Relaxed structures from a DFT study of the extrinsic stacking fault on (1 1 1) with displacement vector 1/6[1 1 -2] on each of two planes in fcc Au

They can include metastable forms and reference structures, such as a clean host or a free molecule. Learned potentials proposed many of the starting structures, and made any amorphous part.

The faulted cell (Au20), relaxed in r2SCAN:
20
Lattice="2.9164 0 -0.0003 1.4582 2.5257 -0.0003 -0.0051 -0.0025 47.7213" pbc="T T T"
Au 0 0 0
Au 1.461 0.843 2.382
Au 2.92 1.687 4.764
Au 0.004 0.003 7.146
Au 1.461 0.844 9.539
Au 0.001 0.001 11.931
Au 2.916 1.684 14.323
Au 2.914 -0.001 16.716
Au 1.455 0.841 19.097
Au 2.912 1.682 21.479
Au 4.369 2.523 23.86
Au 1.452 0.839 26.242
Au 2.909 1.68 28.624
Au 4.366 2.522 31.005
Au 1.449 0.837 33.398
Au 4.364 2.519 35.79
Au 2.904 1.677 38.183
Au 4.36 2.518 40.576
Au 1.444 0.834 42.957
Au 2.904 1.677 45.339
